Relaxed crystal structures

AuInSe2 (I-42m), relaxed in r2SCAN+rVV10:
{"group": "I-42m", "cell": {"a": 5.802, "c": 13.198}, "sites": [["Au", "4e", 0, 0, 0.1081], ["In", "4d", 0, 0.5, 0.25], ["Se", "8i", 0.2059, 0.2059, 0.3744]]}

AuInSe2 (R-3m), relaxed in r2SCAN+rVV10:
{"group": "R-3m", "cell": {"a": 4.034, "c": 23.042}, "sites": [["Au", "3a", 0, 0, 0], ["In", "3b", 0, 0, 0.5], ["Se", "6c", 0, 0, 0.104]]}

InSeBr (P21/c), relaxed in r2SCAN+rVV10:
{"group": "P2_1/c", "cell": {"a": 6.903, "b": 7.636, "c": 7.041, "beta": 112.88}, "sites": [["In", "4e", -0.0295, 0.128, 0.2727], ["Se", "4e", 0.2374, 0.6202, 0.9749], ["Br", "4e", 0.2629, 0.1223, 0.0153]]}

Cu2InAlSe2S2 (P1), relaxed in r2SCAN+rVV10:
{"group": "P1", "cell": {"a": 5.525, "b": 5.528, "c": 6.742, "alpha": 114.17, "beta": 113.84, "gamma": 90}, "sites": [["Cu", "1a", 0, 0, 0], ["Cu", "1a", 0.2829, 0.7794, 0.4995], ["In", "1a", 0.7429, 0.2798, 0.4996], ["Al", "1a", 0.5011, 0.5426, 0.9994], ["Se", "1a", 0.152, 0.1451, 0.7636], ["Se", "1a", 0.8881, 0.4155, 0.2351], ["S", "1a", 0.3624, 0.8808, 0.2344], ["S", "1a", 0.6174, 0.6712, 0.7647]]}
